Relaxed surfaces of Ba3O8 (I4/mmm)

Miller indices refer to the conventional cell with roughly a = 5.3 Å, c = 13.9 Å. A slab's termination, or an adsorbate's site, needn't be the most stable one. Unless it was free, the lattice is the bulk crystal's, which may come from another functional.

A (001) slab (6 Ba and 16 O atoms), relaxed in r2SCAN with the first 11 atoms held:
22
Lattice="5.3421 0 0 0 5.3421 0 0 0 27.7805" pbc="T T F"
O 2.671 0 11.564
O 0 2.671 11.564
Ba 2.671 2.671 12.228
O 2.671 0 12.892
O 0 2.671 12.892
O 2.671 2.671 14.889
O 0 0 15.072
Ba 2.671 0 15.722
Ba 0 2.671 15.722
O 2.671 2.671 16.373
O 0 0 16.556
O 0 0 7.953
O 2.671 2.671 8.061
Ba 2.671 0 8.771
Ba 0 2.671 8.773
O 0 0 9.445
O 2.671 2.671 9.551
O 2.671 0 18.545
O 0 2.671 18.546
Ba 0 0 19.165
O 2.671 0 19.875
O 0 2.671 19.876

A (100) slab (12 Ba and 32 O atoms), relaxed in r2SCAN:
44
Lattice="5.3421 0 0 0 13.9772 0 0 0 23.8132" pbc="T T F"
O 0 6.319 7.503
O 0 7.658 7.503
O 0 0.66 7.672
O 0 13.317 7.672
Ba 0 3.409 7.881
Ba 0 10.568 7.881
O 2.671 2.958 8.072
O 2.671 4.434 8.097
O 2.671 9.543 8.097
O 2.671 11.019 8.072
Ba 2.671 6.989 8.162
Ba 0 0 10.317
O 0 2.668 10.447
O 0 4.154 10.433
O 0 9.823 10.433
O 0 11.31 10.447
O 2.671 0.665 10.536
O 2.671 13.312 10.536
Ba 2.671 3.5 10.628
Ba 2.671 10.477 10.628
O 2.671 6.324 10.78
O 2.671 7.653 10.78
O 0 0.664 13.033
O 0 13.313 13.033
Ba 0 3.489 13.185
Ba 0 10.489 13.185
O 0 6.324 13.277
O 0 7.654 13.277
O 2.671 2.835 13.38
O 2.671 4.321 13.366
O 2.671 9.656 13.366
O 2.671 11.142 13.38
Ba 2.671 6.989 13.496
Ba 0 0 15.651
O 0 2.554 15.717
O 0 4.03 15.742
O 0 9.947 15.742
O 0 11.423 15.717
Ba 2.671 3.579 15.932
Ba 2.671 10.398 15.932
O 2.671 6.328 16.141
O 2.671 7.649 16.141
O 2.671 0.67 16.31
O 2.671 13.307 16.31

A (101) slab (9 Ba and 24 O atoms, net moment 1 μB), relaxed in r2SCAN with the first 11 atoms held:
33
Lattice="5.3421 0 0 -2.6711 7.4817 0 0 0 29.992" pbc="T T F"
O 0 7.277 12.89
Ba 0 0.403 13.122
O 2.671 1.182 13.42
O 0 3.047 14.133
Ba 2.671 3.667 14.37
O 0 4.287 14.607
O 2.671 6.152 15.32
Ba 0 6.931 15.617
O 0 0.057 15.85
O 2.671 2.094 16.628
O 2.671 3.334 17.102
O 2.671 1.798 7.964
Ba 0 2.585 8.239
O 2.671 3.127 8.626
O -0.001 5.219 8.601
Ba 2.67 5.542 9.437
O -0.001 6.055 9.725
O 0 0.595 10.109
Ba 2.671 1.213 10.552
O 0 1.924 10.776
O 2.669 4.031 11.658
O 2.67 5.273 12.133
O 0 5.392 17.973
Ba 2.671 6.014 18.112
O 0 6.778 18.507
O 0.001 1.25 19.1
Ba 2.672 1.825 19.4
O 0.001 2.283 19.941
O 2.672 4.283 20.154
Ba 0.001 5.045 20.639
O 2.672 5.648 20.704
O 2.681 0.124 21.715
O 2.695 1.288 22.22

A (103) slab (9 Ba and 24 O atoms, net moment 0.8 μB), relaxed in r2SCAN with the first 14 atoms held:
33
Lattice="5.3421 0 0 -2.6711 10.6326 0 0 0 28.2023" pbc="T T F"
O 2.671 0.303 12.161
O 0 7.61 12.412
Ba 0 0.851 12.789
O 2.671 4.725 13.167
O 2.671 1.279 13.28
Ba 0 5.161 13.667
O 2.671 9.043 14.055
O 2.671 5.597 14.167
Ba 0 9.471 14.545
O 0 2.712 14.923
O 2.671 10.019 15.173
O 0 6.91 15.672
O 0 3.584 15.923
Ba 2.671 7.458 16.301
O 2.671 0.27 7.988
O 2.671 1.097 8.96
O 2.671 8.688 9.708
Ba 0 9.213 10.224
O 0 2.39 10.68
O 2.671 9.612 10.667
Ba 2.671 2.871 11.069
O 0 6.753 11.395
O 0 3.306 11.834
O 2.671 0.682 16.7
O 0 7.903 16.787
Ba 0 1.199 17.115
O 2.671 4.981 17.481
O 2.671 1.191 17.992
Ba 0 5.441 17.997
O 2.671 5.926 18.641
O 0 2.956 18.99
Ba 2.671 3.378 19.562
O 0 3.9 20.136

A (102) slab (15 Ba and 40 O atoms, net moment 1.5 μB), relaxed in r2SCAN with the first 22 atoms held:
55
Lattice="5.3421 0 0 0 17.5931 0 0 0 27.2087" pbc="T T F"
O 0 13.218 12.041
O 0 0.158 12.144
O 0 8.955 12.144
O 0 4.567 12.152
Ba 2.671 0.686 12.547
Ba 2.671 5.084 12.547
Ba 2.671 13.881 12.547
O 0 14.398 12.942
O 0 1.213 12.95
O 0 10.01 12.95
O 0 5.747 13.054
O 2.671 2.8 14.163
O 2.671 7.333 14.266
O 2.671 11.742 14.274
O 2.671 16.129 14.266
Ba 0 3.462 14.669
Ba 0 7.86 14.669
Ba 0 12.259 14.669
O 2.671 3.979 15.065
O 2.671 8.388 15.073
O 2.671 17.184 15.073
O 2.671 12.921 15.176
O 0 3.828 7.579
O 0 12.405 7.881
O 0 7.824 8
Ba 2.671 3.907 8.443
Ba 2.671 8.551 8.399
O 0 13.406 8.676
O 0 4.24 8.871
O 0 8.936 8.985
O 2.671 6.113 9.641
O 2.671 10.756 9.831
O 2.671 1.824 10.02
O 2.671 14.979 10.149
Ba 0 6.675 10.378
Ba 0 11.137 10.414
Ba 0 15.491 10.479
O 2.671 7.189 10.661
O 2.671 11.751 10.742
O 2.671 2.894 10.838
O 2.671 16.096 11.098
O 0 10.024 16.146
O 0 1.175 16.314
O 0 5.651 16.438
O 0 14.572 16.374
Ba 2.671 10.512 16.61
Ba 2.671 1.839 16.748
Ba 2.671 15.088 16.722
O 0 11.18 17.072
O 0 6.651 17.23
O 0 2.326 17.263
O 0 15.167 17.611
O 2.671 17.15 18.208
Ba 0 0.114 18.704
O 2.671 0.709 19.141

A (105) slab (15 Ba and 40 O atoms, net moment 0.7 μB), relaxed in r2SCAN with the first 32 atoms held:
55
Lattice="5.3421 0 0 -2.6711 15.0733 0 0 0 31.2064" pbc="T T F"
Ba 0 1.747 12.203
O 2.671 10.854 12.323
O 2.671 2.055 12.792
Ba 2.671 8.1 12.823
O 2.671 14.146 12.854
O 0 8.402 13.399
O 2.671 5.432 13.485
O 2.671 14.762 14.03
Ba 0 5.734 14.061
O 0 11.779 14.092
O 0 2.981 14.561
Ba 2.671 12.087 14.68
O 2.671 6.12 14.8
Ba 2.671 3.367 15.299
O 2.671 9.413 15.33
O 0 12.395 15.268
O 0 3.669 15.876
O 2.671 0.699 15.961
Ba 0 1.001 16.538
O 2.671 10.028 16.507
O 0 7.046 16.569
O 2.671 13.321 17.037
Ba 2.671 7.354 17.157
O 2.671 1.387 17.277
O 0 7.662 17.745
O 2.671 4.68 17.807
Ba 0 13.707 17.776
O 0 11.039 18.438
O 2.671 14.009 18.353
O 0 2.313 19.046
O 2.671 5.295 18.984
Ba 2.671 11.341 19.015
O 0.015 8.633 8.007
O 0 9.217 9.145
O 2.671 6.146 9.165
Ba 0 6.49 9.793
O -0.001 3.811 10.375
O 2.671 6.753 10.35
O 2.671 10.071 11.087
O 2.671 1.404 11.63
O 0.002 4.413 11.561
Ba 0 10.485 11.584
O 0 7.768 12.058
O 2.671 8.652 19.514
Ba 2.671 2.703 19.59
O 0 11.743 19.756
Ba 0 8.974 20.196
O 0 2.479 20.424
O 0 6.282 20.796
O 2.671 9.33 20.842
Ba 2.671 6.641 21.428
O 2.671 3.985 21.809
O 0 6.932 22.142
Ba 0 4.258 22.465
O 2.671 4.643 23.14

A (107) slab (18 Ba and 48 O atoms, net moment 0.6 μB), relaxed in r2SCAN with the first 32 atoms held:
66
Lattice="5.3421 0 0 -2.6711 19.9609 0 0 0 29.6562" pbc="T T F"
O 2.671 3.387 12.121
Ba 2.671 14.846 12.263
O 0 6.345 12.404
O 2.671 12.112 12.576
Ba 0 3.615 12.73
O 0 0.821 12.884
O 0 15.079 12.884
O 2.671 3.907 13.511
O 0 9.61 13.511
Ba 2.671 1.113 13.665
O 2.671 12.577 13.819
O 0 18.344 13.991
Ba 2.671 9.842 14.133
O 0 1.341 14.275
O 2.671 7.108 14.446
Ba 2.671 18.572 14.6
O 0 10.075 14.755
O 2.671 15.778 14.755
O 0 4.606 15.381
O 0 18.864 15.382
Ba 0 16.07 15.536
O 2.671 7.573 15.69
O 0 13.34 15.861
Ba 2.671 4.838 16.003
O 2.671 16.298 16.145
O 2.671 2.104 16.317
Ba 2.671 13.568 16.471
O 0 5.071 16.625
O 2.671 10.774 16.625
O 0 13.86 17.252
O 2.671 19.563 17.252
Ba 0 11.066 17.406
O 2.671 4.945 7.837
Ba 0 4.698 8.709
O 0 2.134 8.882
O 2.671 5.074 9.177
O 0 19.591 9.784
O 0 2.602 10.171
O 2.671 8.288 10.317
Ba 2.671 19.866 10.448
O 2.671 17.105 10.685
O 2.671 0.081 11.035
O 0 5.943 10.967
Ba 0 8.655 11.071
O 2.671 8.737 11.731
O 0 14.565 11.655
Ba 2.671 6.092 11.81
O 2.671 17.556 11.937
O 2.671 2.587 17.554
O 0 8.331 17.671
Ba 0 19.831 17.89
O 2.671 11.3 18.021
O 0 16.987 18.247
Ba 2.671 8.582 18.284
O 2.671 5.843 18.484
O 2.671 19.783 18.577
O 0 8.845 19.072
Ba 0 6.094 19.214
O 0 17.396 19.442
O 0 3.329 19.507
O 2.671 6.366 19.879
O 2.671 0.97 20.243
Ba 2.671 3.636 20.151
O 0 3.833 20.914
Ba 0 1.16 20.979
O 2.671 1.468 21.638

A (105) slab (15 Ba and 40 O atoms, net moment 0.6 μB), relaxed in r2SCAN with the first 27 atoms held:
55
Lattice="5.3421 0 0 -2.6711 15.0733 0 0 0 29.9679" pbc="T T F"
O 2.671 5.432 12.246
O 0 8.402 12.161
Ba 0 5.734 12.823
O 2.671 14.762 12.792
O 0 11.779 12.854
O 0 2.981 13.322
Ba 2.671 12.087 13.442
O 2.671 6.12 13.561
O 0 12.395 14.03
Ba 2.671 3.367 14.061
O 2.671 9.413 14.092
O 0 3.669 14.637
O 2.671 0.699 14.723
Ba 0 1.001 15.299
O 0 7.046 15.33
O 2.671 10.028 15.268
O 2.671 13.321 15.799
Ba 2.671 7.354 15.919
O 2.671 1.387 16.038
O 0 7.662 16.507
Ba 0 13.707 16.538
O 2.671 4.68 16.569
O 2.671 14.009 17.114
O 0 11.039 17.2
O 2.671 5.295 17.745
O 0 2.313 17.807
Ba 2.671 11.341 17.776
O 2.671 6.419 7.798
Ba 0 6.308 8.707
O 2.671 6.801 9.082
O 0 3.797 9.186
O 2.671 10.061 9.843
O 2.671 1.377 10.398
O 0 4.427 10.411
Ba 0 10.523 10.544
O 0 7.828 10.783
Ba 0 1.788 11.027
O 2.671 10.692 11.184
O 2.671 2.024 11.561
Ba 2.671 8.08 11.623
O 2.671 14.163 11.603
O 2.671 8.636 18.262
Ba 2.671 2.605 18.433
O 0 11.665 18.534
Ba 0 8.975 18.981
O 0 15.002 18.991
O 0 2.769 19.057
O 0 6.256 19.602
O 2.671 9.313 19.589
O 2.671 0.467 20.163
Ba 2.671 6.647 20.183
O 2.671 4.023 20.646
O 0 6.935 20.932
Ba 0 4.3 21.351
O 2.671 4.698 21.957

A (105) slab (15 Ba and 40 O atoms, net moment 0.5 μB), relaxed in r2SCAN with the first 27 atoms held:
55
Lattice="5.3421 0 0 -2.6711 15.0733 0 0 0 29.9679" pbc="T T F"
O 2.671 5.432 12.246
O 0 8.402 12.161
Ba 0 5.734 12.823
O 2.671 14.762 12.792
O 0 11.779 12.854
O 0 2.981 13.322
Ba 2.671 12.087 13.442
O 2.671 6.12 13.561
O 0 12.395 14.03
Ba 2.671 3.367 14.061
O 2.671 9.413 14.092
O 0 3.669 14.637
O 2.671 0.699 14.723
Ba 0 1.001 15.299
O 0 7.046 15.33
O 2.671 10.028 15.268
O 2.671 13.321 15.799
Ba 2.671 7.354 15.919
O 2.671 1.387 16.038
O 0 7.662 16.507
Ba 0 13.707 16.538
O 2.671 4.68 16.569
O 2.671 14.009 17.114
O 0 11.039 17.2
O 2.671 5.295 17.745
O 0 2.313 17.807
Ba 2.671 11.341 17.776
O 2.671 6.43 7.798
Ba 0 6.313 8.698
O 2.671 6.768 9.101
O 0 3.793 9.186
O 2.671 10.07 9.847
O 2.671 1.375 10.404
O 0 4.421 10.408
Ba 0 10.529 10.55
O 0 7.826 10.784
Ba 0 1.785 11.023
O 2.671 10.694 11.192
O 2.671 2.018 11.569
Ba 2.671 8.078 11.604
O 2.671 14.164 11.603
O 2.671 8.639 18.267
Ba 2.671 2.65 18.409
O 0 11.685 18.532
Ba 0 8.982 18.972
O 0 2.687 19.096
O 0 14.946 19.113
O 0 6.261 19.594
O 2.671 9.317 19.593
O 2.671 0.426 20.249
Ba 2.671 6.651 20.19
O 2.671 4.013 20.617
O 0 6.935 20.927
Ba 0 4.297 21.328
O 2.671 4.683 21.936

A (107) slab (18 Ba and 48 O atoms, net moment 0.5 μB), relaxed in r2SCAN with the first 27 atoms held:
66
Lattice="5.3421 0 0 -2.6711 19.9609 0 0 0 28.721" pbc="T T F"
O 0 2.159 12.096
Ba 0 13.623 12.25
O 2.671 5.126 12.404
O 0 10.829 12.404
O 2.671 13.915 13.031
O 0 19.618 13.031
Ba 2.671 11.121 13.185
O 0 2.624 13.34
O 2.671 8.391 13.511
Ba 2.671 19.85 13.653
O 0 11.349 13.795
O 2.671 17.116 13.966
Ba 0 8.619 14.121
O 2.671 0.122 14.275
O 0 5.825 14.275
O 2.671 8.911 14.902
O 0 14.614 14.902
Ba 2.671 6.117 15.056
O 2.671 17.581 15.21
O 2.671 3.387 15.381
Ba 2.671 14.846 15.523
O 0 6.345 15.665
O 2.671 12.112 15.837
Ba 0 3.615 15.991
O 0 0.821 16.145
O 0 15.079 16.145
O 0 9.61 16.772
O 0 3.222 7.991
O 2.671 0.845 8.736
Ba 2.671 3.519 8.68
O 2.671 9.901 9.219
O 0 3.701 9.399
Ba 0 1.072 9.503
O 2.671 18.291 9.774
O 2.671 1.347 10.144
Ba 0 9.749 10.078
O 0 7.179 10.23
Ba 0 18.578 10.445
O 2.671 10.222 10.539
O 0 15.783 10.572
O 2.671 4.837 11.102
O 2.671 18.819 11.167
Ba 2.671 16.113 11.385
O 0 7.63 11.511
O 2.671 13.368 11.642
Ba 0 4.897 11.744
O 0 16.305 11.973
O 2.671 3.9 16.775
Ba 2.671 1.065 16.956
O 2.671 12.56 17.089
O 0 18.277 17.163
Ba 2.671 9.836 17.336
O 0 1.383 17.521
O 2.671 7.135 17.691
Ba 2.671 18.61 17.848
O 2.671 15.962 17.904
O 0 10.132 17.996
O 0 4.655 18.618
O 0 18.762 18.572
Ba 0 16.13 18.664
O 2.671 7.597 18.939
Ba 2.671 4.873 19.177
O 2.671 16.414 19.313
O 2.671 2.115 19.571
O 0 5.13 19.861
O 2.671 2.572 20.762

A (213) slab (15 Ba and 40 O atoms, net moment 2 μB), relaxed in r2SCAN with the first 23 atoms held:
55
Lattice="7.9442 0 0 1.7962 11.8096 0 0 0 28.0861" pbc="T T F"
Ba 4.352 5.379 11.917
O 6.853 1.374 12.152
O 5.834 11.195 12.22
Ba 8.324 7.192 12.449
O 2.87 3.188 12.677
O 0.215 1.176 12.829
O 6.692 5.024 13.131
O 4.038 3.011 13.283
Ba 8.324 10.817 13.512
O 2.87 6.813 13.74
O 7.998 4.825 13.808
Ba 2.556 0.82 14.043
O 4.038 6.636 14.346
O 6.853 8.624 14.278
Ba 6.528 2.632 14.574
O 2.87 10.438 14.803
O 8.159 8.425 14.955
O 4.896 0.464 15.257
O 4.038 10.26 15.409
Ba 6.528 6.257 15.637
O 6.202 0.265 15.934
O 1.074 2.253 15.866
Ba 2.556 8.069 16.169
O 2.406 10.199 8.268
O 3.679 10.06 8.787
Ba 2.388 7.755 9.348
O 4.833 3.965 9.48
O 5.948 3.756 10.079
O 8.654 5.926 10.151
Ba 5.957 9.784 10.19
O 4.729 7.498 10.298
Ba 2.349 11.613 10.519
O 1.968 5.694 10.903
O 8.49 9.574 10.87
O 5.855 7.42 11.169
Ba 8.308 3.677 11.467
O 1.85 9.304 11.528
O 4.615 11.558 11.523
O 2.204 1.979 16.533
O 5.025 4.114 16.521
Ba 6.525 9.776 16.597
O 1.065 5.966 16.855
O 6.329 3.938 17.209
O 4.924 7.766 17.176
Ba 4.843 1.829 17.771
O 2.137 5.973 17.797
O 6.177 7.522 17.932
O 8.885 9.628 18.035
Ba 0.878 3.697 18.12
Ba 4.483 5.698 18.703
O 1.923 9.236 18.738
O 7.249 1.618 19.122
O 3.219 3.287 19.264
O 0.469 1.265 19.535
O 4.45 3.308 19.883

A (213) slab (15 Ba and 40 O atoms, net moment 1.7 μB), relaxed in r2SCAN with the first 23 atoms held:
55
Lattice="7.9442 0 0 1.7962 11.8096 0 0 0 28.0861" pbc="T T F"
Ba 4.352 5.379 11.917
O 6.853 1.374 12.152
O 5.834 11.195 12.22
Ba 8.324 7.192 12.449
O 2.87 3.188 12.677
O 0.215 1.176 12.829
O 6.692 5.024 13.131
O 4.038 3.011 13.283
Ba 8.324 10.817 13.512
O 2.87 6.813 13.74
O 7.998 4.825 13.808
Ba 2.556 0.82 14.043
O 4.038 6.636 14.346
O 6.853 8.624 14.278
Ba 6.528 2.632 14.574
O 2.87 10.438 14.803
O 8.159 8.425 14.955
O 4.896 0.464 15.257
O 4.038 10.26 15.409
Ba 6.528 6.257 15.637
O 6.202 0.265 15.934
O 1.074 2.253 15.866
Ba 2.556 8.069 16.169
O 2.391 10.192 8.294
O 3.696 10.08 8.838
Ba 2.402 7.8 9.344
O 4.758 3.733 9.605
O 5.941 3.701 10.095
O 8.659 5.936 10.149
Ba 5.944 9.744 10.136
O 4.751 7.471 10.295
Ba 2.317 11.599 10.457
O 1.972 5.7 10.9
O 8.463 9.595 10.906
O 5.856 7.434 11.204
Ba 8.314 3.682 11.464
O 1.832 9.324 11.549
O 4.659 11.559 11.529
O 5 4.131 16.519
O 2.211 1.951 16.555
Ba 6.54 9.774 16.609
O 1.032 6.007 16.93
O 6.294 3.939 17.22
O 4.929 7.767 17.18
Ba 4.778 1.819 17.699
O 2.166 5.94 17.789
O 6.184 7.526 17.932
O 8.909 9.677 18
Ba 0.847 3.682 18.083
O 2.081 9.512 18.594
Ba 4.501 5.71 18.713
O 7.174 1.589 19.098
O 3.222 3.323 19.301
O 4.446 3.281 19.882
O 7.378 2.386 20.093
